Relaxed structures: R-3m LiRhO2(0001) on P-3m1 MgCl2(0001)

4 cells of LiRhO2(0001) on 3 of MgCl2(0001), with [1-210] along [1-100]; the film is strained by +3.2% and +3.2% in the plane and −2.9% along its normal. The learned potential PET-MAD placed the film on the substrate, for up to three pairs of terminations. DFT then relaxed up to 6 Å on each side of the interface, with the rest of the substrate held and the rest of the film rigid, and the same atoms of each slab alone.

The interface (24 Cl, 16 Li, 12 Mg, 32 O and 16 Rh atoms), relaxed in r2SCAN+rVV10:
100
Lattice="0 6.261 0 -5.4222 -3.1305 0 0 0 53.76" pbc="T T F"
Cl -1.811 1.04 6.975
Cl -3.618 4.17 6.975
Cl -0.004 4.17 6.975
Mg -3.621 -0.005 8.353
Mg -1.814 3.126 8.353
Mg -0.006 6.256 8.353
Cl -3.62 2.082 9.718
Cl -0.005 2.082 9.718
Cl -1.812 5.213 9.718
Cl -3.615 -2.087 12.811
Cl -1.807 1.044 12.811
Cl 0 4.174 12.811
Mg -3.615 0 14.177
Mg 0 0 14.177
Mg -1.807 3.131 14.177
Cl -1.807 -1.043 15.543
Cl -3.615 2.087 15.543
Cl 0 2.087 15.543
Cl -3.615 -2.087 18.656
Cl -1.807 1.044 18.656
Cl 0 4.174 18.656
Mg -3.615 0 20.022
Mg 0 0 20.022
Mg -1.807 3.131 20.022
Cl -1.807 -1.043 21.388
Cl -3.615 2.087 21.388
Cl 0 2.087 21.388
Cl -3.606 -2.055 24.467
Cl -5.417 1.04 24.455
Cl -1.799 1.038 24.457
Mg -5.394 3.127 25.817
Mg -1.816 3.121 25.813
Mg -3.612 0.037 25.856
Cl -3.61 2.103 27.211
Cl -0.006 2.087 27.199
Cl -1.785 5.22 27.19
Li -1.001 1.975 29.608
Li -1.016 5.107 29.614
O -2.748 -1.154 30.448
O -0.132 0.409 30.374
O -2.74 1.976 30.443
O -0.132 3.545 30.375
Rh -4.582 -1.154 31.402
Rh -4.581 1.976 31.401
Rh -1.895 0.411 31.465
Rh -1.895 3.542 31.465
O -3.723 0.411 32.446
O -3.723 3.542 32.446
O -0.949 1.976 32.472
O -0.947 5.107 32.472
Li -2.78 -1.143 33.711
Li -0.074 0.416 33.676
Li -2.776 1.986 33.711
Li -0.077 3.548 33.676
O -4.589 -1.153 34.944
O -1.878 0.412 34.944
O -4.589 1.977 34.944
O -1.878 3.543 34.944
Rh -3.687 0.412 35.975
Rh -0.976 1.978 35.975
Rh -3.687 3.543 35.975
Rh -0.976 5.108 35.975
O -2.783 -1.154 37.007
O -0.072 0.412 37.007
O -2.783 1.977 37.007
O -0.072 3.542 37.007
Li -4.59 -1.153 38.236
Li -1.879 0.412 38.236
Li -4.59 1.977 38.236
Li -1.879 3.543 38.236
O -3.686 0.412 39.465
O -0.975 1.977 39.465
O -3.686 3.543 39.465
O -0.975 5.108 39.465
Rh -2.783 -1.153 40.496
Rh -0.072 0.412 40.496
Rh -2.783 1.978 40.496
Rh -0.072 3.543 40.496
O -4.591 -1.154 41.528
O -1.88 0.412 41.528
O -4.591 1.977 41.528
O -1.88 3.542 41.528
Li -3.678 0.418 42.723
Li -0.971 1.975 42.748
Li -3.678 3.548 42.723
Li -0.971 5.105 42.748
O -2.741 -1.154 43.982
O -0.112 0.413 43.951
O -2.741 1.977 43.982
O -0.112 3.544 43.951
Rh -4.578 -1.152 44.949
Rh -4.578 1.979 44.949
Rh -1.89 0.413 45.036
Rh -1.89 3.543 45.036
O -3.736 0.412 45.988
O -3.736 3.543 45.988
O -0.909 1.977 46.072
O -0.909 5.107 46.072
Li -0.024 0.413 46.813
Li -0.024 3.544 46.813

The strained slab of R-3m LiRhO2(0001) alone (16 Li, 32 O and 16 Rh atoms), relaxed in r2SCAN+rVV10:
64
Lattice="0 6.261 0 -5.4222 -3.1305 0 0 0 30.24" pbc="T T F"
Li -1.015 1.979 6.507
Li -1.015 5.109 6.507
O -2.745 -1.152 7.342
O -0.138 0.413 7.272
O -2.745 1.978 7.342
O -0.138 3.544 7.272
Rh -4.584 -1.152 8.301
Rh -4.584 1.978 8.301
Rh -1.898 0.413 8.363
Rh -1.898 3.543 8.363
O -3.727 0.413 9.344
O -3.727 3.543 9.344
O -0.951 1.978 9.367
O -0.951 5.109 9.367
Li -2.784 -1.148 10.609
Li -0.079 0.413 10.575
Li -2.779 1.986 10.611
Li -0.076 3.545 10.575
O -4.588 -1.154 11.829
O -1.877 0.412 11.829
O -4.588 1.977 11.829
O -1.877 3.542 11.829
Rh -3.686 0.412 12.86
Rh -0.975 1.977 12.86
Rh -3.686 3.542 12.86
Rh -0.975 5.107 12.86
O -2.782 -1.154 13.891
O -0.071 0.411 13.891
O -2.782 1.976 13.891
O -0.071 3.542 13.891
Li -4.589 -1.154 15.12
Li -1.878 0.412 15.12
Li -4.589 1.977 15.12
Li -1.878 3.542 15.12
O -3.685 0.412 16.35
O -0.974 1.977 16.35
O -3.685 3.542 16.35
O -0.974 5.107 16.35
Rh -2.782 -1.154 17.381
Rh -0.071 0.412 17.381
Rh -2.782 1.977 17.381
Rh -0.071 3.542 17.381
O -4.59 -1.154 18.413
O -1.879 0.411 18.413
O -4.59 1.976 18.413
O -1.879 3.542 18.413
Li -3.677 0.417 19.608
Li -0.97 1.974 19.633
Li -3.677 3.548 19.608
Li -0.97 5.105 19.633
O -0.111 0.413 20.836
O -0.111 3.543 20.836
O -2.74 -1.154 20.866
O -2.74 1.976 20.866
Rh -4.577 -1.153 21.834
Rh -4.577 1.978 21.834
Rh -1.889 0.412 21.921
Rh -1.889 3.543 21.921
O -3.735 0.411 22.872
O -3.735 3.542 22.872
O -0.908 1.976 22.957
O -0.908 5.106 22.957
Li -0.023 0.412 23.698
Li -0.023 3.543 23.698
